Relaxed surfaces of PdCs8I6 (P4/mmm)

Miller indices refer to the conventional cell with roughly a = 6.3 Å, c = 17.8 Å. A slab's termination, or an adsorbate's site, needn't be the most stable one. Unless it was free, the lattice is the bulk crystal's, which may come from another functional.

A (103) slab (48 Cs, 36 I and 6 Pd atoms), relaxed in r2SCAN+rVV10 with the first 32 atoms held:
90
Lattice="12.6278 0 0 0 26.1023 0 0 0 29.4127" pbc="T T F"
I 0 1.597 12.534
I 6.314 1.597 12.534
Cs 0 23.83 13.042
Cs 6.314 23.83 13.042
Cs 3.157 10.903 13.173
Cs 9.471 10.903 13.173
I 0 20.015 13.607
I 6.314 20.015 13.607
I 3.157 7.108 13.759
I 9.471 7.108 13.759
Cs 0 16.102 14.068
Cs 6.314 16.102 14.068
Cs 3.157 3.174 14.198
Cs 9.471 3.174 14.198
Pd 0 12.357 14.706
Pd 6.314 12.357 14.706
I 3.157 25.408 14.706
I 9.471 25.408 14.706
Cs 3.157 21.54 15.215
Cs 9.471 21.54 15.215
Cs 0 8.612 15.345
Cs 6.314 8.612 15.345
I 3.157 17.606 15.654
I 9.471 17.606 15.654
I 0 4.699 15.806
I 6.314 4.699 15.806
Cs 3.157 13.811 16.24
Cs 9.471 13.811 16.24
Cs 0 0.883 16.37
Cs 6.314 0.883 16.37
I 0 23.117 16.878
I 6.314 23.117 16.878
I 0 6.255 8.113
Cs 6.314 2.269 8.802
Cs 0 2.597 8.751
Cs 3.166 15.748 8.906
Cs 9.462 15.748 8.906
I 0 24.785 9.129
I 6.314 24.674 9.158
I 3.134 12.063 9.465
I 9.494 12.063 9.465
Cs 2.928 8.164 9.564
Cs 9.7 8.164 9.564
Cs 0 20.715 9.814
Cs 6.314 20.655 9.836
I 3.288 3.935 10.233
I 9.34 3.935 10.233
Pd 6.314 16.815 10.505
Pd 0 16.825 10.56
Cs 3.137 25.989 10.873
Cs 9.491 25.989 10.873
Cs 6.314 13.031 11.149
I 6.314 9.113 11.221
Cs 0 13.156 11.158
I 3.154 22.165 11.348
I 9.473 22.165 11.348
I 0 9.328 11.571
Cs 0 5.545 11.947
Cs 3.154 18.389 11.997
Cs 9.473 18.389 11.997
Cs 6.314 5.502 12.13
Cs 0 19.212 17.283
Cs 3.16 6.325 17.416
Cs 9.468 6.325 17.416
Cs 6.314 19.169 17.465
I 6.314 15.386 17.842
I 3.16 2.549 18.065
I 9.468 2.549 18.065
I 0 15.601 18.192
Cs 6.314 11.558 18.255
Cs 0 11.683 18.263
Cs 3.177 24.827 18.539
Cs 9.451 24.827 18.539
Pd 0 7.899 18.907
Pd 6.314 7.889 18.853
I 3.026 20.779 19.179
I 9.602 20.779 19.179
Cs 6.314 3.999 19.599
Cs 0 4.058 19.576
Cs 3.386 16.55 19.849
Cs 9.242 16.55 19.849
I 3.18 12.651 19.947
I 9.448 12.651 19.947
I 0 0.04 20.255
I 6.314 26.031 20.284
Cs 3.148 8.966 20.507
Cs 9.48 8.966 20.507
Cs 0 22.444 20.61
Cs 6.314 22.117 20.661
I 6.314 18.459 21.299

A (201) slab (32 Cs, 24 I and 4 Pd atoms), relaxed in r2SCAN+rVV10 with the first 21 atoms held:
60
Lattice="6.3139 0 0 0 36.4697 0 0 0 28.8171" pbc="T T F"
I 0 3.31 12.439
I 3.157 21.376 12.409
Cs 3.157 5.493 12.823
Cs 0 23.728 12.823
I 0 7.751 13.22
I 3.157 25.986 13.22
Cs 3.157 10.009 13.617
Cs 0 28.244 13.617
I 0 12.192 14
I 3.157 30.596 14.03
Cs 3.157 14.514 14.409
Cs 0 32.748 14.409
Pd 0 16.595 14.774
Cs 0 0.442 15.14
Cs 3.157 18.677 15.14
I 3.157 2.594 15.519
I 0 20.999 15.549
Cs 0 4.946 15.932
Cs 3.157 23.181 15.932
I 3.157 7.205 16.329
I 0 25.439 16.329
Cs 3.157 15.757 8.296
Cs 3.157 19.792 8.855
I 3.157 3.371 9.18
Pd 0 17.286 9.238
I 0 22.05 9.221
Cs 0 1.093 9.416
Cs 0 5.865 9.664
Cs 3.157 24.278 9.707
I 3.157 8.235 9.955
I 0 26.512 10.052
Cs 0 10.507 10.535
Cs 3.157 28.796 10.506
I 3.157 12.921 10.78
I 0 30.987 10.764
Cs 3.157 33.306 11.209
Cs 0 15.084 11.606
Cs 0 19.225 12.018
Pd 0 35.418 11.979
Cs 3.157 0.954 12.204
Cs 3.157 27.702 16.786
Cs 0 9.406 16.869
I 3.157 11.769 17.023
I 0 29.821 17.101
Cs 3.157 32.255 17.35
Cs 0 13.704 17.461
Pd 0 34.193 17.572
Cs 0 18.156 17.907
Cs 3.157 36.423 18.375
I 3.157 20.155 18.71
I 0 2.227 18.774
Cs 3.157 4.525 19.109
Cs 0 22.65 19.057
I 0 6.73 19.569
I 3.157 24.911 19.563
Cs 0 27.309 19.922
Cs 3.157 9.264 20.038
Cs 0 32.076 20.122
I 0 11.322 20.265
I 3.157 29.769 20.344

A (314) slab (48 Cs, 36 I and 6 Pd atoms), relaxed in r2SCAN+rVV10 with the first 30 atoms held:
90
Lattice="19.9663 0 0 -3.9933 19.6552 0 0 0 25.6572" pbc="T T F"
I 1.997 18.973 11.839
Cs 2.995 1.72 11.863
Cs 12.978 1.72 11.863
Pd 9.983 4.056 11.916
I 3.993 8.953 11.924
Cs 0.998 11.383 11.936
Cs 10.981 11.383 11.936
I -1.997 13.884 11.916
I 7.987 13.884 11.916
Cs 4.992 16.385 11.897
Cs 14.975 16.385 11.897
I 11.98 18.815 11.909
Cs 6.988 6.393 11.97
Cs 16.971 6.393 11.97
I 13.976 8.796 11.994
I 0 0.129 13.663
Cs 6.988 2.531 13.687
Cs 16.971 2.531 13.687
Pd 3.993 4.868 13.741
I 17.97 9.764 13.748
I 1.997 14.695 13.741
I 11.98 14.695 13.741
Cs -0.998 17.196 13.721
Cs 8.985 17.196 13.721
I 5.99 19.626 13.733
Cs 0.998 7.205 13.794
Cs 10.981 7.205 13.794
I 7.987 9.607 13.818
Cs 4.992 12.195 13.76
Cs 14.975 12.195 13.76
Cs 2.557 0.887 7.298
I 15.565 7.601 7.932
Cs 12.703 10.048 8.104
I 9.736 12.431 8.129
I 13.911 17.375 8.094
I -0.161 12.328 8.202
Cs 6.816 14.917 8.249
I 3.977 17.363 8.173
Cs 18.299 4.881 8.317
I 5.842 7.126 8.322
Cs 2.752 9.792 8.304
Cs 16.82 14.816 8.283
Cs 15.214 0.43 8.496
Cs 8.954 5.032 8.687
Pd 1.26 3.002 9.126
Cs 1.169 15.535 9.938
I 8.184 18.127 9.851
I 10.143 8.139 10.021
Cs 17.055 10.412 10.048
I 4.098 12.936 9.992
I 14.063 12.952 10.039
Cs 11.133 15.475 9.992
I -1.909 17.955 9.968
Cs 18.932 0.838 10.13
Cs 13.237 5.561 10.128
I 0 7.911 10.106
Cs 7.103 10.437 10.066
Cs 9.085 0.68 10.186
Cs 2.984 5.578 10.337
Pd 15.827 3.272 10.421
Pd 18.116 5.652 15.236
Cs 10.992 3.346 15.32
Cs 0.74 3.363 15.529
Cs 15.011 8.086 15.527
Cs 4.891 8.244 15.471
I 3.833 0.786 15.636
I 13.976 1.013 15.551
I 15.886 15.627 15.618
Cs 2.88 18.143 15.591
Cs 12.894 18.168 15.609
I 11.892 10.624 15.689
Cs 8.815 13.044 15.719
Cs -1.149 13.104 15.665
I 5.885 15.644 15.665
I 1.799 10.453 15.806
Pd 12.716 5.922 16.532
Cs 5.022 3.892 16.97
Cs -1.237 8.494 17.162
I 8.135 1.798 17.335
Cs 15.644 4.044 17.34
Cs 3.167 13.663 17.408
Cs 13.129 13.763 17.374
Cs 7.231 18.788 17.353
I 6.006 11.216 17.484
I 0.247 16.148 17.529
I 10.144 16.251 17.455
I 16.038 11.204 17.563
Cs -2.72 18.532 17.553
I 18.378 1.323 17.725
Cs 11.42 8.037 18.359

A (114) slab (32 Cs, 24 I and 4 Pd atoms), relaxed in r2SCAN+rVV10:
60
Lattice="8.9292 0 0 0 25.3272 0 0 0 26.1471" pbc="T T F"
I 0 6.344 8.099
I 4.465 12.728 8.089
I 4.465 6.402 8.162
Cs 2.222 9.625 8.192
Cs 6.707 9.625 8.192
I 4.465 25.192 8.247
Cs 2.247 3.156 8.269
Cs 6.682 3.156 8.269
I 0 25.276 8.265
I 0 12.921 8.371
Cs 2.275 15.967 8.509
Cs 6.654 15.967 8.509
Cs 2.045 22.022 8.491
Cs 6.884 22.022 8.491
Pd 0 18.681 9.014
Cs 2.217 6.438 11.337
Cs 6.712 6.438 11.337
I 0 9.591 11.283
I 0 3.229 11.446
I 4.465 3.203 11.42
I 4.465 9.691 11.378
Cs 2.262 12.857 11.449
Cs 6.667 12.857 11.449
I 4.465 22.013 11.436
Cs 2.247 0.006 11.473
Cs 6.682 0.006 11.473
Pd 4.465 15.852 11.502
Cs 2.239 18.848 11.659
Cs 6.69 18.848 11.659
I 0 22.186 11.67
I 4.465 6.432 14.477
Cs 2.226 9.77 14.488
Cs 6.704 9.77 14.488
Pd 0 12.766 14.645
I 0 0.088 14.727
I 4.465 0.062 14.701
Cs 2.218 3.285 14.674
Cs 6.712 3.285 14.674
I 0 6.606 14.711
Cs 2.202 15.761 14.698
Cs 6.727 15.761 14.698
I 0 18.928 14.769
Cs 2.247 22.18 14.81
Cs 6.682 22.18 14.81
I 4.465 19.027 14.864
Pd 4.465 9.937 17.134
Cs 2.19 12.651 17.638
Cs 6.74 12.651 17.638
Cs 2.42 6.597 17.656
Cs 6.509 6.597 17.656
I 4.465 15.698 17.776
Cs 2.218 0.135 17.878
Cs 6.712 0.135 17.878
I 4.465 3.343 17.882
I 0 3.426 17.9
Cs 2.243 18.993 17.955
Cs 6.687 18.993 17.955
I 0 22.216 17.985
I 4.465 22.275 18.048
I 0 15.89 18.058

A (100) slab (16 Cs, 12 I and 2 Pd atoms), relaxed in r2SCAN+rVV10 with the first 15 atoms held:
30
Lattice="6.3139 0 0 0 17.9595 0 0 0 25.8508" pbc="T T F"
Cs 0 2.114 11.347
I 3.157 4.299 11.347
Cs 0 6.687 11.347
I 3.157 8.98 11.347
Cs 0 11.273 11.347
I 3.157 13.661 11.347
Cs 0 15.846 11.347
Pd 0 0 14.504
Cs 3.157 2.114 14.504
I 0 4.471 14.504
Cs 3.157 6.687 14.504
I 0 8.98 14.504
Cs 3.157 11.273 14.504
I 0 13.489 14.504
Cs 3.157 15.846 14.504
Cs 3.157 2.073 8.13
I 0 4.475 8.132
Cs 3.157 6.67 8.148
Cs 3.157 11.29 8.148
I 0 13.485 8.132
Cs 3.157 15.887 8.13
I 0 8.98 8.178
Pd 0 0 8.988
Cs 0 2.135 17.274
Cs 0 15.824 17.274
Cs 0 6.669 17.643
Cs 0 11.29 17.643
I 3.157 4.166 17.837
I 3.157 8.98 17.793
I 3.157 13.794 17.837

A (104) slab (24 Cs, 18 I and 3 Pd atoms), relaxed in r2SCAN+rVV10 with the first 15 atoms held:
45
Lattice="6.3139 0 0 0 30.9901 0 0 0 25.7905" pbc="T T F"
I 3.157 25.763 11.849
Cs 3.157 21.924 11.898
I 3.157 2.631 12.005
Cs 3.157 6.533 12.044
Cs 3.157 29.72 11.966
Cs 3.157 14.329 12.112
I 3.157 10.49 12.161
Cs 0 19.351 13.727
I 0 0.058 13.834
I 0 7.817 13.85
Pd 0 15.554 13.834
I 0 23.29 13.819
Cs 0 27.147 13.795
Cs 0 3.96 13.873
Cs 0 11.756 13.941
I 3.157 0.439 8.151
Cs 3.157 27.77 8.173
Cs 3.157 4.348 8.278
I 3.157 8.151 8.282
Cs 3.157 12.005 8.379
Cs 3.157 19.671 8.504
I 3.157 15.961 8.575
I 0 28.271 10.026
I 0 5.117 10.096
I 0 12.885 10.063
Cs 0 1.26 10.168
Cs 0 24.13 10.214
Cs 0 9.034 10.256
Pd 0 20.601 10.27
Cs 0 16.705 10.448
I 3.157 20.717 15.51
I 3.157 28.547 15.643
Cs 3.157 1.583 15.746
Cs 3.157 16.869 15.723
Cs 3.157 24.694 15.675
I 3.157 5.426 15.788
Cs 3.157 9.48 15.967
Pd 0 10.693 16.929
Cs 0 13.954 17.408
Cs 0 21.668 17.449
Cs 0 6.657 17.471
Cs 0 29.522 17.515
I 0 2.416 17.617
I 0 17.921 17.614
I 0 25.613 17.563

A (203) slab (32 Cs, 24 I and 4 Pd atoms), relaxed in r2SCAN+rVV10 with the first 29 atoms held:
60
Lattice="6.3139 0 0 0 40.6074 0 0 0 30.0633" pbc="T T F"
Cs 0 8.499 12.462
Cs 3.157 28.802 12.462
Pd 0 15.886 12.789
Cs 3.157 2.97 13.116
Cs 0 23.273 13.116
I 0 30.762 13.496
I 3.157 10.611 13.576
Cs 3.157 17.756 13.775
Cs 0 38.059 13.775
I 0 4.998 14.185
I 3.157 25.302 14.185
Cs 0 12.544 14.596
Cs 3.157 32.848 14.596
I 3.157 39.992 14.794
I 0 19.841 14.875
Cs 3.157 7.026 15.255
Cs 0 27.33 15.255
Pd 0 34.717 15.581
Cs 0 1.497 15.908
Cs 3.157 21.801 15.908
I 0 8.986 16.288
I 3.157 29.442 16.369
Cs 0 16.283 16.567
Cs 3.157 36.587 16.567
I 3.157 3.525 16.978
I 0 23.829 16.978
Cs 3.157 11.071 17.388
Cs 0 31.375 17.388
I 3.157 18.216 17.587
Cs 0 40.511 8.484
I 3.157 2.156 9.015
Cs 3.157 35.937 9.016
I 0 22.584 9.289
Cs 3.157 24.531 10.127
Pd 0 37.649 10.119
Cs 0 4.337 10.234
I 3.157 32.722 10.75
Cs 0 19.338 10.979
Cs 3.157 39.515 11.123
I 3.157 6.538 11.241
I 0 26.683 11.392
Cs 3.157 14.271 11.728
Cs 0 34.205 12.048
I 0 1.049 12.076
I 3.157 21.088 12.143
I 0 38.727 17.712
Cs 3.157 26.065 17.932
Pd 0 13.307 18.104
Cs 0 5.468 18.174
Cs 0 20.401 18.607
Cs 3.157 0.084 18.808
I 3.157 7.731 19.064
Cs 3.157 14.687 19.305
I 0 27.713 19.326
I 0 2.118 19.925
I 3.157 22.363 20.011
Cs 0 9.455 20.169
Cs 0 24.37 20.718
Cs 3.157 4.347 21.123
I 0 6.275 21.969

A (001) slab (8 Cs, 6 I and 1 Pd atoms), relaxed in r2SCAN+rVV10 with the first 9 atoms held:
15
Lattice="6.3139 0 0 0 6.3139 0 0 0 34.1672" pbc="T T F"
Pd 0 0 12.489
Cs 3.157 0 14.602
Cs 0 3.157 14.602
I 3.157 3.157 16.787
I 0 0 16.96
Cs 3.157 0 19.176
Cs 0 3.157 19.176
I 0 0 21.468
I 3.157 3.157 21.468
I 3.157 3.157 8.665
Cs 3.157 0 10.498
Cs 0 3.157 10.498
Cs 3.157 0 23.779
Cs 0 3.157 23.779
I 0 0 25.773

A (112) slab (24 Cs, 18 I and 3 Pd atoms), relaxed in r2SCAN+rVV10 with the first 19 atoms held:
45
Lattice="8.9292 0 0 0 20.0568 0 0 0 28.453" pbc="T T F"
Cs 2.232 3.006 12.188
Cs 6.697 3.006 12.188
Cs 2.232 13.195 12.268
Cs 6.697 13.195 12.268
I 4.465 19.931 13.123
I 0 0.028 13.2
I 4.465 10.09 13.217
I 0 10.245 13.294
Cs 2.232 16.98 14.149
Cs 6.697 16.98 14.149
Cs 2.232 7.112 14.229
Cs 6.697 7.112 14.229
I 0 4.066 15.207
I 4.465 4.066 15.207
Pd 4.465 14.094 15.207
Cs 2.232 1.019 16.185
Cs 6.697 1.019 16.185
Cs 2.232 11.208 16.265
Cs 6.697 11.208 16.265
Cs 6.652 4.513 8.344
Cs 1.43 14.792 8.512
I 8.763 11.692 9.065
I 4.522 1.656 9.204
I 0.031 1.811 9.183
I 4.332 12.397 9.318
Cs 6.899 18.925 10.248
Cs 2.243 9.187 10.26
Cs 6.522 9.191 10.306
Cs 2.128 19.039 10.304
I 4.442 6.065 11.061
I 8.851 6.18 11.076
Pd 0.292 16.126 11.393
I 8.871 17.94 17.185
I 0.007 8.067 17.328
I 4.491 18.179 17.349
I 4.47 8.2 17.465
Cs 6.518 15.018 17.833
Cs 2.344 15.13 17.927
Cs 2.271 5.076 18.175
Cs 6.688 5.073 18.174
Pd 0.003 12.798 18.346
I 0.038 2.241 19.181
I 4.481 2.256 19.243
Cs 6.754 19.557 20.04
Cs 0.018 10.372 20.217

A (100) slab (32 Cs, 24 I and 4 Pd atoms), relaxed in r2SCAN+rVV10 with the first 14 atoms held:
60
Lattice="6.3139 0 0 0 35.919 0 0 0 29.0078" pbc="T T F"
Cs 0 2.114 14.504
I 3.157 4.299 14.504
Cs 0 6.687 14.504
I 3.157 8.98 14.504
Cs 0 11.273 14.504
I 3.157 13.661 14.504
Cs 0 15.846 14.504
Cs 0 20.073 14.504
I 3.157 22.258 14.504
Cs 0 24.646 14.504
I 3.157 26.939 14.504
Cs 0 29.232 14.504
I 3.157 31.62 14.504
Cs 0 33.805 14.504
I 3.157 8.98 7.973
I 3.157 4.025 8.11
Cs 0 6.569 8.095
Cs 0 11.39 8.095
I 3.157 13.935 8.11
Cs 0 1.814 8.753
Cs 0 16.146 8.753
I 0 8.98 11.214
I 0 22.414 11.223
I 0 31.465 11.223
I 0 4.546 11.328
Cs 3.157 6.709 11.252
Cs 3.157 11.251 11.252
I 0 13.414 11.328
Cs 3.157 20.069 11.26
Cs 3.157 24.643 11.343
I 0 26.939 11.293
Cs 3.157 29.235 11.343
Cs 3.157 33.81 11.26
Cs 3.157 2.14 11.502
Cs 3.157 15.819 11.502
Pd 0 0.145 11.635
Pd 0 17.814 11.635
Pd 0 18.105 17.373
Pd 0 35.774 17.373
Cs 3.157 20.1 17.506
Cs 3.157 33.779 17.506
Cs 3.157 2.109 17.748
Cs 3.157 6.684 17.665
I 0 8.98 17.714
Cs 3.157 11.276 17.665
Cs 3.157 15.85 17.748
I 0 22.505 17.68
I 0 31.373 17.68
I 0 4.454 17.785
I 0 13.505 17.785
Cs 3.157 24.668 17.756
I 0 26.939 17.794
Cs 3.157 29.21 17.756
Cs 0 19.773 20.255
Cs 0 34.105 20.255
I 3.157 21.984 20.898
Cs 0 24.529 20.913
Cs 0 29.35 20.913
I 3.157 31.894 20.898
I 3.157 26.939 21.035
